Relaxed structures from a DFT study of Fe on Ga's site at the I2 stacking fault on (0001) in GaN (P63mc)

They can include metastable forms and reference structures, such as a clean host or a free molecule. Learned potentials proposed many of the starting structures, and made any amorphous part.

A guest at one site (FeGa119N120, net moment 5 μB), relaxed in r2SCAN:
240
Lattice="9.551 -5.5143 0 0 11.0286 0 -1.5918 -0.9191 25.9299" pbc="T T T"
Ga 7.958 -2.756 -0.002
Ga 3.183 -0.003 -0.002
Ga 9.55 0.001 -0.002
Ga 1.588 2.759 -0.002
Ga 4.778 2.759 -0.002
Ga 7.959 2.758 -0.002
Ga 6.368 5.515 -0.002
Ga 1.591 8.271 -0.002
Ga 4.775 8.271 -0.002
N 4.775 -2.757 1.949
N 7.958 -2.757 1.949
N 0 0 1.949
N 6.367 0 1.949
N 7.959 2.758 1.949
N -0.001 5.515 1.949
N 3.183 5.514 1.949
N 6.367 5.515 1.949
N 1.591 8.271 1.949
N 3.183 -0.002 1.951
N 1.59 2.758 1.951
N 4.777 2.758 1.951
Ga 6.367 -3.676 2.59
Ga 1.591 -0.919 2.59
Ga 4.776 -0.919 2.59
Ga 7.959 -0.919 2.59
Ga -0.001 1.838 2.59
Ga 3.183 1.838 2.587
Ga 6.368 1.838 2.59
Ga 1.591 4.596 2.59
Ga 4.775 4.596 2.59
Ga 7.959 4.595 2.59
Ga 0 7.353 2.59
Ga 3.183 7.352 2.59
N 6.367 -3.676 4.542
N 1.591 -0.919 4.542
N 4.775 -0.919 4.542
N 7.959 -0.919 4.542
N -0.001 1.838 4.542
N 3.183 1.838 4.54
N 6.367 1.838 4.542
N 1.591 4.596 4.542
N 4.775 4.596 4.542
N 7.959 4.595 4.542
N 0 7.353 4.542
N 3.183 7.353 4.542
Ga 4.775 -2.757 5.182
Ga 7.959 -2.757 5.182
Ga -0.001 0 5.182
Ga 3.183 0.001 5.181
Ga 6.367 0 5.182
Ga 1.592 2.757 5.181
Ga 4.775 2.757 5.181
Ga 7.959 2.757 5.182
Ga -0.001 5.515 5.182
Ga 3.183 5.515 5.182
Ga 6.367 5.515 5.182
Ga 1.591 8.272 5.182
N 4.775 -2.757 7.134
N 7.959 -2.757 7.134
N -0.001 0 7.134
N 3.183 0 7.133
N 6.367 0 7.134
N 1.591 2.757 7.133
N 4.775 2.757 7.133
N 7.959 2.757 7.134
N -0.001 5.515 7.134
N 3.183 5.515 7.134
N 6.367 5.515 7.134
N 1.591 8.272 7.134
Ga 6.367 -3.676 7.774
Ga 1.591 -0.919 7.774
Ga 4.775 -0.919 7.774
Ga 7.959 -0.919 7.774
Ga 0 1.838 7.774
Ga 3.183 1.838 7.774
Ga 6.367 1.838 7.774
Ga 1.591 4.595 7.774
Ga 4.775 4.595 7.774
Ga 7.959 4.595 7.774
Ga 0 7.353 7.774
Ga 3.183 7.353 7.774
N 6.367 -3.676 9.726
N 1.591 -0.919 9.726
N 4.775 -0.919 9.726
N 7.959 -0.919 9.726
N 0 1.838 9.726
N 3.183 1.838 9.726
N 6.367 1.838 9.726
N 1.591 4.595 9.726
N 4.775 4.595 9.726
N 7.959 4.595 9.726
N 0 7.353 9.726
N 3.183 7.353 9.726
Ga 4.775 -2.757 10.365
Ga 7.959 -2.757 10.365
Ga 0 0 10.365
Ga 3.183 0 10.365
Ga 6.367 0 10.365
Ga 1.591 2.757 10.365
Ga 4.775 2.757 10.365
Ga 7.959 2.757 10.365
Ga 0 5.514 10.365
Ga 3.183 5.514 10.365
Ga 6.367 5.515 10.365
Ga 1.591 8.272 10.365
N 4.775 -2.757 12.319
N 7.959 -2.757 12.319
N 0 0 12.319
N 3.183 0 12.319
N 6.367 0 12.319
N 1.591 2.757 12.319
N 4.775 2.757 12.319
N 7.959 2.757 12.319
N 0 5.514 12.319
N 3.183 5.514 12.319
N 6.367 5.515 12.319
N 1.591 8.272 12.319
Ga 7.959 -4.595 12.96
Ga 3.183 -1.838 12.96
Ga 6.367 -1.838 12.96
Ga 1.591 0.919 12.96
Ga 4.775 0.919 12.96
Ga 7.959 0.919 12.96
Ga -0.001 3.676 12.96
Ga 3.183 3.676 12.96
Ga 6.367 3.676 12.96
Ga 1.591 6.434 12.96
Ga 4.775 6.434 12.96
Ga -0.001 9.191 12.96
N 7.959 -4.595 14.914
N 3.183 -1.838 14.914
N 6.367 -1.838 14.913
N 1.591 0.919 14.914
N 4.775 0.919 14.914
N 7.959 0.919 14.914
N -0.001 3.676 14.914
N 3.183 3.676 14.914
N 6.367 3.676 14.913
N 1.591 6.434 14.913
N 4.775 6.434 14.914
N -0.001 9.191 14.914
Ga 6.367 -3.676 15.557
Ga 1.591 -0.919 15.557
Ga 4.775 -0.919 15.556
Ga 7.959 -0.919 15.557
Ga -0.001 1.838 15.557
Ga 3.183 1.838 15.557
Ga 6.367 1.838 15.557
Ga 1.591 4.596 15.556
Ga 4.775 4.595 15.557
Ga 7.958 4.595 15.556
Ga -0.001 7.352 15.557
Ga 3.183 7.352 15.557
N 6.367 -3.676 17.508
N 1.591 -0.919 17.508
N 4.775 -0.919 17.508
N 7.958 -0.919 17.508
N -0.001 1.838 17.508
N 3.183 1.838 17.508
N 6.367 1.838 17.508
N 1.591 4.596 17.508
N 4.775 4.596 17.508
N 7.958 4.595 17.508
N -0.001 7.352 17.508
N 3.183 7.352 17.508
Ga 7.958 -4.595 18.148
Ga 3.184 -1.838 18.148
Ga 6.367 -1.838 18.149
Ga 1.591 0.919 18.149
Ga 4.775 0.919 18.148
Ga 7.959 0.919 18.149
Ga 0 3.677 18.148
Ga 3.183 3.677 18.148
Ga 6.367 3.676 18.149
Ga 1.591 6.434 18.149
Ga 4.775 6.434 18.149
Ga -0.001 9.19 18.148
N 7.957 -4.596 20.099
N 3.185 -1.838 20.099
N 6.368 -1.838 20.101
N 1.591 0.919 20.101
N 4.776 0.918 20.099
N 7.959 0.919 20.101
N 0 3.678 20.099
N 3.183 3.678 20.099
N 6.366 3.676 20.101
N 1.591 6.434 20.101
N 4.775 6.434 20.101
N -0.002 9.19 20.099
Ga 6.367 -3.676 20.742
Ga 1.591 -0.922 20.738
Ga 4.776 -0.919 20.741
Ga 7.959 -0.919 20.742
Ga -0.003 1.84 20.738
Ga 3.186 1.84 20.738
Ga 6.367 1.838 20.742
Ga 1.591 4.596 20.741
Ga 4.775 4.596 20.742
Ga 7.958 4.595 20.741
Ga -0.001 7.353 20.742
Ga 3.183 7.353 20.742
N 6.363 -3.676 22.694
N 1.591 -0.938 22.687
N 4.775 -0.919 22.693
N 7.957 -0.916 22.694
N -0.017 1.848 22.687
N 3.2 1.848 22.687
N 6.37 1.839 22.694
N 1.591 4.596 22.693
N 4.777 4.598 22.694
N 7.958 4.595 22.693
N -0.002 7.35 22.694
N 3.185 7.349 22.694
Ga 7.955 -4.596 23.335
Ga 3.186 -1.841 23.335
Ga 6.368 -1.838 23.334
Fe 1.591 0.919 23.332
Ga 4.779 0.918 23.335
Ga 7.959 0.919 23.336
Ga -0.002 3.68 23.335
Ga 3.184 3.68 23.335
Ga 6.366 3.676 23.334
Ga 1.591 6.434 23.334
Ga 4.775 6.434 23.336
Ga -0.003 9.188 23.335
N 7.958 -4.595 25.287
N 3.184 -1.839 25.287
N 6.367 -1.838 25.286
N 1.591 0.919 25.298
N 4.776 0.92 25.287
N 7.959 0.919 25.287
N -0.001 3.677 25.287
N 3.184 3.677 25.287
N 6.367 3.677 25.286
N 1.591 6.433 25.286
N 4.775 6.434 25.287
N -0.001 9.19 25.287
Ga -1.592 -0.919 25.927
Ga 4.775 -0.919 25.927
Ga 1.591 4.595 25.927

A guest at one site (FeGa119N120, net moment 5 μB), relaxed in r2SCAN:
240
Lattice="9.551 -5.5143 0 0 11.0286 0 -1.5918 -0.9191 25.9299" pbc="T T T"
N 4.776 -2.757 1.948
N 7.96 -2.757 1.948
N 0.001 0 1.948
N 3.184 0 1.948
N 6.368 0 1.948
N 1.593 2.757 1.948
N 4.776 2.757 1.948
N 7.96 2.757 1.948
N 0.001 5.515 1.948
N 3.184 5.515 1.948
N 6.368 5.515 1.948
N 1.593 8.272 1.948
Ga 6.368 -3.676 2.589
Ga 1.593 -0.919 2.589
Ga 4.776 -0.919 2.589
Ga 7.96 -0.919 2.588
Ga 0.001 1.838 2.589
Ga 3.184 1.838 2.589
Ga 6.368 1.838 2.589
Ga 1.593 4.596 2.589
Ga 4.776 4.596 2.589
Ga 7.96 4.596 2.589
Ga 0.001 7.353 2.589
Ga 3.184 7.353 2.589
N 6.368 -3.676 4.54
N 1.593 -0.919 4.54
N 4.776 -0.919 4.54
N 7.96 -0.919 4.54
N 0.001 1.838 4.54
N 3.185 1.838 4.54
N 6.368 1.838 4.54
N 1.593 4.596 4.54
N 4.776 4.595 4.54
N 7.96 4.596 4.54
N 0.001 7.353 4.54
N 3.184 7.353 4.54
Ga 4.776 -2.757 5.181
Ga 7.96 -2.757 5.181
Ga 0.001 0 5.181
Ga 3.184 0 5.181
Ga 6.368 0 5.181
Ga 1.593 2.757 5.181
Ga 4.776 2.757 5.181
Ga 7.96 2.757 5.181
Ga 0.001 5.515 5.181
Ga 3.185 5.515 5.181
Ga 6.368 5.515 5.181
Ga 1.593 8.272 5.181
N 4.776 -2.757 7.132
N 7.96 -2.757 7.133
N 0.001 0 7.133
N 3.185 0 7.133
N 6.369 0 7.132
N 1.593 2.757 7.133
N 4.776 2.757 7.133
N 7.96 2.757 7.132
N 0 5.515 7.132
N 3.185 5.515 7.132
N 6.368 5.515 7.132
N 1.593 8.271 7.133
Ga 6.368 -3.676 7.773
Ga 1.593 -0.919 7.773
Ga 4.777 -0.919 7.772
Ga 7.96 -0.919 7.773
Ga 0.001 1.838 7.773
Ga 3.185 1.838 7.773
Ga 6.368 1.838 7.774
Ga 1.593 4.596 7.772
Ga 4.776 4.596 7.773
Ga 7.959 4.595 7.772
Ga 0.001 7.353 7.774
Ga 3.185 7.353 7.773
N 6.368 -3.676 9.726
N 1.593 -0.919 9.725
N 4.778 -0.92 9.723
N 7.96 -0.919 9.726
N 0.001 1.838 9.725
N 3.185 1.838 9.725
N 6.368 1.838 9.726
N 1.593 4.597 9.723
N 4.776 4.595 9.726
N 7.958 4.595 9.723
N 0.001 7.353 9.726
N 3.185 7.353 9.726
Ga 4.776 -2.757 10.365
Ga 7.96 -2.757 10.365
Ga 0 0 10.361
Ga 3.185 0 10.361
Ga 6.368 0 10.365
Ga 1.593 2.758 10.361
Ga 4.776 2.757 10.365
Ga 7.96 2.758 10.365
Ga 0.001 5.515 10.365
Ga 3.184 5.515 10.365
Ga 6.368 5.514 10.365
Ga 1.593 8.272 10.365
N 4.778 -2.759 12.319
N 7.959 -2.757 12.319
N -0.012 -0.007 12.314
N 3.197 -0.007 12.314
N 6.371 0 12.319
N 1.592 2.772 12.314
N 4.777 2.758 12.319
N 7.958 2.755 12.319
N 0 5.517 12.319
N 3.185 5.517 12.319
N 6.365 5.514 12.319
N 1.592 8.271 12.319
Ga 7.957 -4.594 12.961
Ga 3.185 -1.841 12.961
Ga 6.367 -1.837 12.96
Fe 1.592 0.919 12.962
Ga 4.779 0.92 12.961
Ga 7.96 0.919 12.961
Ga -0.002 3.678 12.961
Ga 3.187 3.678 12.961
Ga 6.369 3.677 12.961
Ga 1.592 6.433 12.961
Ga 4.776 6.434 12.961
Ga 0 9.188 12.961
N 7.959 -4.595 14.915
N 3.185 -1.839 14.915
N 6.368 -1.838 14.915
N 1.592 0.919 14.933
N 4.777 0.919 14.915
N 7.96 0.919 14.915
N 0 3.677 14.915
N 3.185 3.677 14.915
N 6.368 3.677 14.915
N 1.592 6.433 14.915
N 4.776 6.434 14.915
N 0 9.19 14.915
Ga 6.367 -3.676 15.558
Ga 1.592 -0.922 15.559
Ga 4.776 -0.919 15.558
Ga 7.959 -0.918 15.558
Ga -0.002 1.84 15.559
Ga 3.187 1.84 15.559
Ga 6.369 1.839 15.558
Ga 1.592 4.595 15.558
Ga 4.777 4.596 15.558
Ga 7.96 4.596 15.558
Ga 0.001 7.352 15.558
Ga 3.184 7.352 15.558
N 6.368 -3.676 17.51
N 1.592 -0.921 17.512
N 4.776 -0.919 17.51
N 7.959 -0.919 17.51
N -0.001 1.839 17.512
N 3.186 1.839 17.512
N 6.368 1.838 17.51
N 1.592 4.595 17.51
N 4.776 4.596 17.51
N 7.96 4.596 17.51
N 0.001 7.352 17.51
N 3.184 7.352 17.51
Ga 6.368 -1.838 18.15
Ga 1.592 0.919 18.147
Ga 6.368 3.676 18.15
Ga 1.592 6.433 18.15
Ga 7.959 -4.595 18.151
Ga 3.185 -1.838 18.151
Ga 4.777 0.919 18.151
Ga 7.96 0.919 18.15
Ga 0 3.677 18.151
Ga 3.185 3.677 18.151
Ga 4.776 6.434 18.15
Ga 0 9.19 18.151
N 7.96 -4.595 20.102
N 3.185 -1.838 20.102
N 6.368 -1.838 20.102
N 1.593 0.919 20.1
N 4.777 0.919 20.102
N 7.96 0.919 20.102
N 0.001 3.677 20.102
N 3.184 3.677 20.102
N 6.368 3.676 20.102
N 1.593 6.434 20.102
N 4.776 6.434 20.102
N 0 9.191 20.102
Ga 6.368 -3.676 20.742
Ga 1.593 -0.918 20.741
Ga 4.776 -0.919 20.742
Ga 7.96 -0.919 20.742
Ga 0.001 1.838 20.741
Ga 3.184 1.838 20.741
Ga 6.368 1.838 20.742
Ga 1.593 4.596 20.743
Ga 4.776 4.596 20.742
Ga 7.96 4.595 20.743
Ga 0.001 7.353 20.742
Ga 3.184 7.353 20.742
N 6.368 -3.676 22.694
N 1.593 -0.919 22.693
N 4.776 -0.919 22.694
N 7.96 -0.919 22.694
N 0.001 1.838 22.694
N 3.184 1.838 22.693
N 6.368 1.838 22.694
N 1.593 4.596 22.694
N 4.776 4.596 22.694
N 7.96 4.596 22.694
N 0.001 7.353 22.694
N 3.184 7.353 22.694
Ga 7.96 -4.595 23.334
Ga 3.184 -1.838 23.334
Ga 6.368 -1.838 23.334
Ga 1.593 0.919 23.334
Ga 4.776 0.919 23.334
Ga 7.96 0.919 23.334
Ga 0.001 3.676 23.334
Ga 3.184 3.676 23.334
Ga 6.368 3.677 23.334
Ga 1.593 6.434 23.335
Ga 4.776 6.434 23.334
Ga 0.001 9.191 23.334
N 7.96 -4.595 25.286
N 3.184 -1.838 25.286
N 6.368 -1.838 25.286
N 1.593 0.919 25.286
N 4.776 0.919 25.286
N 7.96 0.919 25.286
N 0.001 3.676 25.286
N 3.184 3.676 25.286
N 6.368 3.677 25.286
N 1.593 6.434 25.286
N 4.776 6.434 25.286
N 0.001 9.191 25.286
Ga 3.184 -3.676 25.926
Ga 6.368 -3.676 25.926
Ga -1.591 -0.919 25.926
Ga 1.593 -0.919 25.926
Ga 4.776 -0.919 25.926
Ga 0.001 1.838 25.926
Ga 3.184 1.838 25.926
Ga 6.368 1.838 25.926
Ga -1.591 4.596 25.926
Ga 1.593 4.595 25.926
Ga 4.776 4.596 25.926
Ga 0.001 7.353 25.926

A guest at one site (FeGa119N120, net moment 5 μB), relaxed in r2SCAN:
240
Lattice="9.551 -5.5143 0 0 11.0286 0 -1.5918 -0.9191 25.9299" pbc="T T T"
N 4.776 -2.757 1.948
N 7.959 -2.757 1.949
N 0 0 1.949
N 3.184 0 1.949
N 6.367 0 1.948
N 1.592 2.757 1.949
N 4.776 2.757 1.948
N 7.959 2.757 1.949
N 0 5.514 1.948
N 3.184 5.514 1.948
N 6.367 5.514 1.949
N 1.592 8.271 1.949
Ga 6.367 -3.676 2.589
Ga 1.592 -0.919 2.589
Ga 4.776 -0.919 2.589
Ga 7.959 -0.919 2.589
Ga 0 1.838 2.589
Ga 3.184 1.838 2.589
Ga 6.367 1.838 2.589
Ga 1.592 4.595 2.589
Ga 4.775 4.595 2.589
Ga 7.959 4.595 2.589
Ga 0 7.352 2.589
Ga 3.184 7.352 2.589
N 6.367 -3.676 4.54
N 1.592 -0.919 4.541
N 4.776 -0.919 4.541
N 7.959 -0.919 4.541
N 0 1.838 4.541
N 3.184 1.838 4.54
N 6.367 1.838 4.541
N 1.592 4.595 4.541
N 4.775 4.595 4.541
N 7.959 4.595 4.541
N 0 7.352 4.54
N 3.184 7.352 4.541
Ga 4.775 -2.757 5.182
Ga 7.959 -2.757 5.18
Ga 0 0 5.181
Ga 3.184 0 5.18
Ga 6.367 0 5.182
Ga 1.592 2.757 5.18
Ga 4.776 2.757 5.182
Ga 7.959 2.756 5.18
Ga 0 5.514 5.182
Ga 3.184 5.514 5.182
Ga 6.367 5.514 5.181
Ga 1.592 8.271 5.18
N 4.775 -2.757 7.134
N 7.958 -2.757 7.132
N 0 0 7.133
N 3.185 0.001 7.132
N 6.367 0 7.133
N 1.593 2.758 7.132
N 4.776 2.757 7.134
N 7.96 2.755 7.132
N 0 5.513 7.134
N 3.184 5.514 7.133
N 6.366 5.515 7.132
N 1.592 8.27 7.132
Ga 6.367 -3.676 7.774
Ga 1.594 -0.92 7.771
Ga 4.776 -0.919 7.775
Ga 7.959 -0.919 7.775
Ga 0 1.841 7.771
Ga 3.184 1.838 7.774
Ga 6.368 1.838 7.775
Ga 1.592 4.595 7.775
Ga 4.776 4.595 7.775
Ga 7.957 4.594 7.771
Ga 0 7.352 7.774
Ga 3.184 7.352 7.775
N 6.367 -3.676 9.726
N 1.608 -0.928 9.72
N 4.779 -0.919 9.727
N 7.958 -0.916 9.727
N 3.184 1.838 9.726
N 6.366 1.835 9.727
N 0 1.857 9.72
N 1.593 4.598 9.727
N 4.772 4.595 9.727
N 7.943 4.586 9.72
N 3.185 7.35 9.727
N 0 7.352 9.726
Ga 4.775 -2.757 10.365
Ga 7.956 -2.755 10.367
Fe 0 0 10.364
Ga 3.187 0.001 10.367
Ga 6.367 0 10.367
Ga 1.595 2.759 10.367
Ga 4.776 2.757 10.366
Ga 7.958 2.753 10.367
Ga 0 5.513 10.366
Ga 3.184 5.514 10.367
Ga 6.364 5.515 10.367
Ga 1.593 8.268 10.367
N 4.775 -2.757 12.32
N 7.958 -2.757 12.32
N 0 0 12.335
N 3.184 0 12.32
N 6.367 0 12.321
N 1.592 2.758 12.32
N 4.776 2.757 12.32
N 7.959 2.756 12.32
N 0 5.514 12.32
N 3.184 5.514 12.321
N 6.366 5.514 12.32
N 1.592 8.27 12.32
Ga 7.957 -4.594 12.963
Ga 3.183 -1.838 12.962
Ga 6.367 -1.838 12.962
Ga 1.594 0.92 12.963
Ga 4.776 0.919 12.962
Ga 7.959 0.918 12.962
Ga 0 3.676 12.962
Ga 3.184 3.676 12.962
Ga 6.367 3.676 12.962
Ga 1.592 6.432 12.962
Ga 4.775 6.434 12.962
Ga 0 9.188 12.963
N 7.957 -4.594 14.918
N 3.183 -1.838 14.915
N 6.367 -1.838 14.916
N 1.593 0.92 14.918
N 4.776 0.919 14.916
N 7.959 0.918 14.916
N 0 3.676 14.915
N 3.184 3.676 14.916
N 6.367 3.676 14.915
N 1.592 6.433 14.916
N 4.775 6.433 14.916
N 0 9.188 14.918
Ga 6.366 -3.676 15.56
Ga 1.591 -0.919 15.558
Ga 4.775 -0.919 15.559
Ga 7.959 -0.92 15.559
Ga 0 1.837 15.558
Ga 3.185 1.839 15.56
Ga 6.368 1.838 15.559
Ga 1.592 4.594 15.559
Ga 4.776 4.595 15.559
Ga 7.959 4.595 15.558
Ga 0 7.351 15.56
Ga 3.183 7.352 15.559
N 6.367 -3.676 17.511
N 1.592 -0.919 17.51
N 4.775 -0.919 17.51
N 7.959 -0.919 17.51
N 0 1.838 17.51
N 3.184 1.838 17.511
N 6.367 1.838 17.51
N 1.592 4.595 17.51
N 4.776 4.595 17.51
N 7.959 4.595 17.51
N 0 7.352 17.511
N 3.183 7.352 17.51
Ga 7.959 -4.595 18.15
Ga 3.183 -1.838 18.15
Ga 6.367 -1.838 18.151
Ga 1.592 0.919 18.15
Ga 4.776 0.919 18.151
Ga 7.959 0.919 18.151
Ga 0 3.676 18.15
Ga 3.184 3.676 18.151
Ga 6.367 3.676 18.15
Ga 1.592 6.433 18.151
Ga 4.775 6.433 18.151
Ga 0 9.19 18.15
N 7.959 -4.595 20.102
N 3.184 -1.838 20.102
N 6.367 -1.838 20.102
N 1.592 0.919 20.102
N 4.776 0.919 20.102
N 7.959 0.919 20.102
N 0 3.676 20.102
N 3.184 3.676 20.102
N 6.367 3.676 20.102
N 1.592 6.433 20.102
N 4.775 6.433 20.102
N 0 9.19 20.102
Ga 6.367 -3.676 20.742
Ga 1.592 -0.919 20.742
Ga 4.775 -0.919 20.743
Ga 7.959 -0.919 20.743
Ga 0 1.838 20.742
Ga 3.184 1.838 20.742
Ga 6.367 1.838 20.743
Ga 1.592 4.595 20.743
Ga 4.776 4.595 20.743
Ga 7.959 4.595 20.742
Ga 0 7.352 20.742
Ga 3.184 7.352 20.743
N 6.367 -3.676 22.694
N 1.592 -0.919 22.694
N 4.775 -0.919 22.694
N 7.959 -0.919 22.694
N 0 1.838 22.694
N 3.184 1.838 22.694
N 6.367 1.838 22.694
N 1.592 4.595 22.694
N 4.776 4.595 22.694
N 7.959 4.595 22.694
N 0 7.352 22.694
N 3.184 7.352 22.694
Ga 7.959 -4.595 23.335
Ga 3.184 -1.838 23.335
Ga 6.367 -1.838 23.335
Ga 1.592 0.919 23.335
Ga 4.776 0.919 23.335
Ga 7.959 0.919 23.335
Ga 0 3.676 23.335
Ga 3.184 3.676 23.335
Ga 6.367 3.676 23.335
Ga 1.592 6.433 23.335
Ga 4.776 6.433 23.335
Ga 0 9.19 23.335
N 7.959 -4.595 25.286
N 3.184 -1.838 25.286
N 6.367 -1.838 25.286
N 1.592 0.919 25.286
N 4.776 0.919 25.286
N 7.959 0.919 25.286
N 0 3.676 25.286
N 3.184 3.676 25.286
N 6.367 3.676 25.286
N 1.592 6.433 25.286
N 4.776 6.433 25.286
N 0 9.19 25.286
Ga 3.184 -3.676 25.927
Ga 6.367 -3.676 25.927
Ga -1.592 -0.919 25.927
Ga 1.592 -0.919 25.927
Ga 4.776 -0.919 25.927
Ga 0 1.838 25.927
Ga 3.184 1.838 25.927
Ga 6.367 1.838 25.927
Ga -1.592 4.595 25.927
Ga 1.592 4.595 25.927
Ga 4.776 4.595 25.927
Ga 0 7.352 25.927

A guest at one site (FeGa119N120, net moment 5 μB), relaxed in r2SCAN:
240
Lattice="9.551 -5.5143 0 0 11.0286 0 -1.5918 -0.9191 25.9299" pbc="T T T"
N 4.776 -2.757 1.948
N 7.96 -2.757 1.948
N 0.001 0 1.948
N 3.184 0 1.948
N 6.368 0 1.948
N 1.592 2.757 1.948
N 4.776 2.757 1.948
N 7.96 2.757 1.948
N 0.001 5.514 1.948
N 3.184 5.514 1.948
N 6.368 5.514 1.948
N 1.592 8.271 1.948
Ga 6.368 -3.676 2.589
Ga 1.593 -0.919 2.589
Ga 4.776 -0.919 2.589
Ga 7.96 -0.919 2.589
Ga 0.001 1.838 2.589
Ga 3.184 1.838 2.589
Ga 6.368 1.838 2.589
Ga 1.593 4.595 2.589
Ga 4.776 4.595 2.589
Ga 7.96 4.595 2.589
Ga 0.001 7.352 2.589
Ga 3.184 7.352 2.589
N 6.368 -3.676 4.54
N 1.593 -0.919 4.54
N 4.776 -0.919 4.54
N 7.96 -0.919 4.54
N 0.001 1.838 4.54
N 3.184 1.838 4.54
N 6.368 1.838 4.54
N 1.593 4.595 4.54
N 4.776 4.595 4.54
N 7.96 4.595 4.54
N 0.001 7.352 4.54
N 3.184 7.352 4.54
Ga 4.776 -2.757 5.181
Ga 7.96 -2.757 5.181
Ga 0.001 0 5.181
Ga 3.184 0 5.181
Ga 6.368 0 5.181
Ga 1.593 2.757 5.181
Ga 4.776 2.757 5.181
Ga 7.96 2.757 5.181
Ga 0.001 5.514 5.181
Ga 3.184 5.514 5.181
Ga 6.368 5.514 5.181
Ga 1.592 8.271 5.181
N 4.776 -2.757 7.132
N 7.96 -2.757 7.132
N 0.001 0 7.133
N 3.184 0 7.132
N 6.368 0 7.133
N 1.592 2.757 7.132
N 4.776 2.757 7.132
N 7.96 2.757 7.132
N 0.001 5.514 7.132
N 3.184 5.514 7.133
N 6.368 5.514 7.132
N 1.592 8.271 7.132
Ga 6.368 -3.676 7.773
Ga 1.592 -0.919 7.773
Ga 4.776 -0.919 7.773
Ga 7.96 -0.919 7.773
Ga 0.001 1.838 7.773
Ga 3.184 1.838 7.773
Ga 6.368 1.838 7.773
Ga 1.592 4.595 7.773
Ga 4.776 4.595 7.773
Ga 7.96 4.595 7.773
Ga 0.001 7.352 7.773
Ga 3.184 7.353 7.773
N 6.368 -3.676 9.725
N 1.592 -0.919 9.725
N 4.776 -0.919 9.725
N 7.961 -0.919 9.725
N 0.001 1.838 9.725
N 3.184 1.838 9.725
N 6.368 1.838 9.725
N 1.592 4.595 9.725
N 4.776 4.595 9.725
N 7.959 4.595 9.725
N 0.001 7.352 9.725
N 3.184 7.353 9.725
Ga 4.776 -2.757 10.364
Ga 7.96 -2.757 10.364
Ga 0 0 10.362
Ga 3.184 0 10.363
Ga 6.369 0 10.362
Ga 1.592 2.757 10.363
Ga 4.776 2.757 10.363
Ga 7.96 2.757 10.364
Ga 0.001 5.514 10.364
Ga 3.184 5.515 10.362
Ga 6.368 5.514 10.364
Ga 1.592 8.272 10.364
N 4.776 -2.757 12.318
N 7.96 -2.757 12.318
N -0.001 -0.001 12.316
N 3.184 0 12.318
N 6.37 -0.001 12.315
N 1.592 2.757 12.318
N 4.776 2.757 12.318
N 7.96 2.757 12.318
N 0.001 5.514 12.318
N 3.184 5.516 12.315
N 6.368 5.514 12.318
N 1.592 8.272 12.318
Ga 7.96 -4.596 12.96
Ga 3.184 -1.838 12.96
Ga 6.368 -1.838 12.96
Ga 1.592 0.919 12.957
Ga 4.777 0.919 12.957
Ga 7.96 0.919 12.96
Ga 0.001 3.676 12.96
Ga 3.184 3.677 12.957
Ga 6.368 3.676 12.96
Ga 1.593 6.433 12.96
Ga 4.776 6.433 12.96
Ga 0 9.191 12.96
N 7.957 -4.596 14.914
N 3.184 -1.839 14.914
N 6.37 -1.84 14.914
N 1.579 0.911 14.909
N 4.79 0.911 14.909
N 7.962 0.919 14.914
N 0 3.677 14.914
N 3.184 3.692 14.909
N 6.368 3.677 14.914
N 1.591 6.436 14.914
N 4.777 6.436 14.914
N -0.001 9.188 14.914
Ga 6.368 -3.676 15.558
Ga 1.592 -0.922 15.557
Ga 4.777 -0.922 15.557
Ga 7.959 -0.919 15.557
Ga -0.003 1.839 15.557
Fe 3.184 1.838 15.558
Ga 6.371 1.839 15.557
Ga 1.59 4.597 15.557
Ga 4.778 4.597 15.557
Ga 7.96 4.596 15.557
Ga 0 7.352 15.558
Ga 3.184 7.352 15.557
N 6.368 -3.676 17.509
N 1.591 -0.92 17.509
N 4.777 -0.92 17.509
N 7.96 -0.919 17.509
N -0.001 1.838 17.509
N 3.184 1.838 17.523
N 6.369 1.838 17.509
N 1.592 4.596 17.509
N 4.776 4.596 17.509
N 7.959 4.595 17.509
N 0 7.352 17.509
N 3.184 7.353 17.509
Ga 7.959 -4.596 18.15
Ga 3.184 -1.838 18.149
Ga 6.369 -1.838 18.15
Ga 7.96 0.919 18.15
Ga 0.001 3.676 18.149
Ga 6.367 3.676 18.149
Ga 1.592 6.434 18.15
Ga 4.776 6.434 18.15
Ga 0 9.19 18.15
Ga 1.589 0.917 18.151
Ga 4.779 0.917 18.151
Ga 3.184 3.68 18.151
N 7.959 -4.595 20.102
N 3.184 -1.838 20.101
N 6.368 -1.838 20.102
N 1.591 0.918 20.104
N 4.778 0.918 20.104
N 7.96 0.919 20.102
N 0.001 3.676 20.101
N 3.184 3.678 20.104
N 6.368 3.676 20.101
N 1.592 6.434 20.102
N 4.776 6.434 20.102
N 0 9.19 20.102
Ga 6.368 -3.676 20.742
Ga 1.592 -0.92 20.743
Ga 4.776 -0.92 20.743
Ga 7.96 -0.919 20.742
Ga 0 1.838 20.743
Ga 3.184 1.838 20.739
Ga 6.369 1.838 20.743
Ga 1.592 4.596 20.743
Ga 4.777 4.596 20.743
Ga 7.96 4.595 20.742
Ga 0 7.352 20.742
Ga 3.184 7.352 20.742
N 6.368 -3.676 22.694
N 1.592 -0.919 22.694
N 4.776 -0.919 22.694
N 7.96 -0.919 22.694
N 0 1.838 22.694
N 3.184 1.838 22.692
N 6.368 1.838 22.694
N 1.592 4.595 22.694
N 4.776 4.595 22.694
N 7.96 4.595 22.694
N 0.001 7.352 22.694
N 3.184 7.352 22.694
Ga 7.96 -4.595 23.335
Ga 3.184 -1.838 23.335
Ga 6.368 -1.838 23.335
Ga 1.593 0.919 23.334
Ga 4.776 0.919 23.334
Ga 7.96 0.919 23.335
Ga 0 3.676 23.335
Ga 3.184 3.676 23.334
Ga 6.368 3.676 23.335
Ga 1.592 6.433 23.335
Ga 4.776 6.433 23.335
Ga 0 9.19 23.335
N 7.96 -4.595 25.286
N 3.184 -1.838 25.286
N 6.368 -1.838 25.286
N 1.593 0.919 25.286
N 4.776 0.919 25.286
N 7.96 0.919 25.286
N 0.001 3.676 25.286
N 3.184 3.676 25.286
N 6.368 3.676 25.286
N 1.592 6.433 25.286
N 4.776 6.433 25.286
N 0.001 9.19 25.286
Ga 3.184 -3.676 25.927
Ga 6.368 -3.676 25.927
Ga -1.591 -0.919 25.927
Ga 1.592 -0.919 25.926
Ga 4.776 -0.919 25.926
Ga 0.001 1.838 25.926
Ga 3.184 1.838 25.926
Ga 6.368 1.838 25.926
Ga -1.591 4.595 25.927
Ga 1.593 4.595 25.926
Ga 4.776 4.595 25.926
Ga 0.001 7.352 25.927
